Relaxed structures: F-43m AlP(110) on Pnma Sr2Sn(100)

5 cells of AlP(110) on 2 of Sr2Sn(100), with [001] along [010]; the film is strained by +4.3% and −2.1% in the plane and +0.1% along its normal. The learned potential PET-MAD placed the film on the substrate, for up to three pairs of terminations. DFT then relaxed up to 6 Å on each side of the interface, with the rest of the substrate held and the rest of the film rigid, and the same atoms of each slab alone.

The interface (50 Al, 50 P, 24 Sn and 48 Sr atoms), relaxed in r2SCAN+rVV10:
172
Lattice="5.3505 0 0 0 20.1553 0 0 0 56" pbc="T T F"
Sr 1.34 8.2 6.647
Sr 1.34 18.277 6.647
Sr 1.336 4.123 7.128
Sr 1.336 14.201 7.128
Sn 4.017 6.237 7.914
Sn 4.017 16.315 7.914
Sn 1.341 1.127 8.365
Sn 1.341 11.204 8.365
Sr 4.016 9.497 9.082
Sr 4.016 19.574 9.082
Sr 4.018 3.242 10.055
Sr 4.018 13.319 10.055
Sr 1.345 6.861 10.509
Sr 1.345 16.938 10.509
Sr 1.338 0.743 11.674
Sr 1.338 10.821 11.674
Sn 1.338 3.962 12.471
Sn 4.013 9 12.452
Sn 1.338 14.039 12.471
Sn 4.013 19.078 12.452
Sr 4.013 5.782 13.249
Sr 4.013 15.859 13.249
Sr 4.013 1.824 14.38
Sr 4.013 11.902 14.38
Sr 1.338 8.253 14.737
Sr 1.338 18.331 14.737
Sr 1.338 4.296 15.868
Sr 1.338 14.373 15.868
Sn 4.013 6.116 16.646
Sn 4.013 16.194 16.646
Sn 1.338 1.077 16.665
Sn 1.338 11.155 16.665
Sr 4.013 9.335 17.444
Sr 4.013 19.412 17.444
Sr 4.013 3.214 18.574
Sr 4.013 13.292 18.574
Sr 1.338 6.863 18.931
Sr 1.338 16.941 18.931
Sr 1.338 0.743 20.062
Sr 1.338 10.821 20.062
Sn 4.013 9 20.84
Sn 4.013 19.078 20.84
Sn 1.338 3.962 20.859
Sn 1.338 14.039 20.859
Sr 4.013 5.782 21.637
Sr 4.013 15.859 21.637
Sr 4.013 1.824 22.768
Sr 4.013 11.902 22.768
Sr 1.338 8.253 23.125
Sr 1.338 18.331 23.125
Sr 1.338 4.296 24.256
Sr 1.338 14.373 24.256
Sn 4.013 6.116 25.034
Sn 4.013 16.194 25.034
Sn 1.338 1.077 25.053
Sn 1.338 11.155 25.053
Sr 3.987 19.402 25.837
Sr 3.989 9.289 25.863
Sr 4.122 3.159 26.814
Sr 4.005 13.279 26.935
Sr 1.397 6.815 27.336
Sr 1.358 16.957 27.513
Sr 1.301 0.604 28.515
Sr 1.249 10.497 28.563
Sn 1.611 3.852 28.913
Sn 3.868 8.729 29.105
Sn 1.341 13.859 29.098
Sn 3.882 19.019 29.125
Sr 4.253 5.745 30.185
Sr 4.16 1.997 30.61
Sr 4.159 16.048 30.604
Sr 4.119 11.939 30.821
Al 2.624 8.248 31.63
Al 2.004 3.918 31.706
P 1.186 10.143 31.728
P 1.176 17.726 31.701
Al 2.659 19.539 31.696
P 1.404 1.531 31.832
P 1.335 6.184 31.83
P 1.346 13.928 31.77
Al 1.828 11.955 33.037
Al 1.86 15.92 32.971
P 4.003 3.853 33.453
Al 0.023 1.756 33.731
Al 5.332 5.964 33.708
P 3.936 7.937 33.668
P 3.989 19.929 33.684
Al 5.314 9.847 33.761
P 4.064 15.955 33.828
Al 0.012 17.999 33.756
P 4.057 11.921 33.878
Al 5.305 13.946 33.869
Al 2.705 3.867 35.566
P 1.351 1.867 35.677
P 1.327 5.854 35.667
Al 2.642 7.867 35.664
P 1.337 9.871 35.697
P 1.378 13.948 35.747
Al 2.625 15.984 35.743
P 1.352 18.004 35.708
Al 2.658 20.004 35.663
Al 2.599 11.899 35.77
Al 5.322 1.85 37.619
P 4.016 3.866 37.619
Al 5.322 5.881 37.619
P 4.016 7.897 37.619
Al 5.322 9.912 37.619
P 4.016 11.928 37.619
Al 5.322 13.944 37.619
P 4.016 15.959 37.619
Al 5.322 17.974 37.619
P 4.016 19.99 37.619
P 1.341 1.85 39.554
Al 2.647 3.866 39.553
P 1.341 5.881 39.554
Al 2.647 7.897 39.553
P 1.341 9.912 39.554
Al 2.647 11.928 39.553
P 1.341 13.943 39.554
Al 2.647 15.959 39.553
P 1.341 17.974 39.554
Al 2.647 19.99 39.553
Al 5.322 1.85 41.488
P 4.016 3.866 41.488
Al 5.322 5.881 41.488
P 4.016 7.897 41.488
Al 5.322 9.912 41.488
P 4.016 11.928 41.488
Al 5.322 13.944 41.488
P 4.016 15.959 41.488
Al 5.322 17.974 41.488
P 4.016 19.99 41.488
P 1.341 1.85 43.422
Al 2.647 3.866 43.422
P 1.341 5.881 43.422
Al 2.647 7.897 43.422
P 1.341 9.912 43.422
Al 2.647 11.928 43.422
P 1.341 13.943 43.422
Al 2.647 15.959 43.422
P 1.341 17.974 43.422
Al 2.647 19.99 43.422
Al 5.307 1.853 45.332
Al 5.307 5.884 45.332
Al 5.307 9.915 45.332
Al 5.307 13.946 45.332
Al 5.307 17.977 45.332
P 3.99 3.868 45.369
P 3.99 7.899 45.369
P 3.99 11.93 45.369
P 3.99 15.962 45.369
P 3.99 19.992 45.369
P 1.339 1.85 47.278
P 1.339 5.881 47.278
P 1.339 9.912 47.278
P 1.339 13.944 47.278
P 1.339 17.975 47.278
Al 2.645 3.865 47.358
Al 2.645 7.896 47.358
Al 2.645 11.927 47.358
Al 2.645 15.959 47.358
Al 2.645 19.989 47.358
Al 4.921 1.853 48.802
Al 4.921 5.885 48.802
Al 4.921 9.916 48.802
Al 4.921 13.947 48.802
Al 4.921 17.978 48.802
P 3.868 3.866 49.376
P 3.868 7.897 49.376
P 3.868 11.928 49.376
P 3.868 15.959 49.376
P 3.868 19.99 49.376

The strained slab of F-43m AlP(110) alone (50 Al and 50 P atoms), relaxed in r2SCAN+rVV10:
100
Lattice="5.3505 0 0 0 20.1553 0 0 0 30.72" pbc="T T F"
P 1.2 1.857 6.506
P 1.2 5.888 6.506
P 1.2 9.919 6.506
P 1.201 13.951 6.507
P 1.198 17.982 6.503
Al 2.252 3.876 7.081
Al 2.254 7.907 7.08
Al 2.253 11.938 7.08
Al 2.253 15.97 7.08
Al 2.253 20 7.08
Al 5.326 1.856 8.525
Al 5.326 5.888 8.524
Al 5.327 9.919 8.525
Al 5.327 13.95 8.525
Al 5.326 17.981 8.524
P 4.021 3.872 8.605
P 4.021 7.904 8.604
P 4.022 11.935 8.604
P 4.022 15.966 8.604
P 4.02 19.997 8.605
P 1.322 1.86 10.513
Al 2.639 3.875 10.55
P 1.323 5.89 10.512
Al 2.639 7.906 10.55
P 1.323 9.921 10.513
P 1.322 13.953 10.513
Al 2.639 15.968 10.55
P 1.322 17.983 10.513
Al 2.639 11.938 10.55
Al 2.638 20 10.55
Al 5.328 1.857 12.46
P 4.021 3.873 12.46
Al 5.328 5.888 12.46
P 4.021 7.904 12.46
Al 5.328 9.919 12.46
P 4.021 11.935 12.46
Al 5.328 13.95 12.46
P 4.021 15.966 12.46
Al 5.328 17.982 12.46
P 4.021 19.997 12.46
P 1.346 1.857 14.394
Al 2.652 3.873 14.394
P 1.346 5.888 14.394
Al 2.652 7.904 14.394
P 1.346 9.919 14.394
Al 2.652 11.935 14.394
P 1.346 13.95 14.394
Al 2.652 15.966 14.394
P 1.346 17.981 14.394
Al 2.652 19.997 14.394
Al 5.328 1.857 16.328
P 4.021 3.873 16.328
Al 5.328 5.888 16.328
P 4.021 7.904 16.328
Al 5.328 9.919 16.328
P 4.021 11.935 16.328
Al 5.328 13.95 16.328
P 4.021 15.966 16.328
Al 5.328 17.982 16.328
P 4.021 19.997 16.328
P 1.346 1.857 18.262
Al 2.652 3.873 18.262
P 1.346 5.888 18.262
Al 2.652 7.904 18.262
P 1.346 9.919 18.262
Al 2.652 11.935 18.262
P 1.346 13.95 18.262
Al 2.652 15.966 18.262
P 1.346 17.981 18.262
Al 2.652 19.997 18.262
Al 5.312 1.86 20.173
P 3.995 3.875 20.209
Al 5.312 5.891 20.173
P 3.995 7.906 20.209
Al 5.312 9.922 20.173
P 3.995 11.937 20.209
Al 5.312 13.953 20.173
P 3.995 15.969 20.209
Al 5.312 17.984 20.173
P 3.995 20 20.209
P 1.344 1.857 22.118
P 1.344 5.888 22.118
P 1.344 9.919 22.118
P 1.344 13.951 22.118
P 1.344 17.982 22.118
Al 2.651 3.872 22.198
Al 2.651 7.903 22.198
Al 2.651 11.934 22.198
Al 2.651 15.966 22.198
Al 2.651 19.997 22.198
Al 4.927 1.861 23.643
Al 4.927 5.891 23.643
Al 4.927 9.923 23.643
Al 4.927 13.954 23.643
Al 4.927 17.985 23.643
P 3.873 3.873 24.217
P 3.873 7.904 24.217
P 3.873 11.935 24.217
P 3.873 15.966 24.217
P 3.873 19.997 24.217
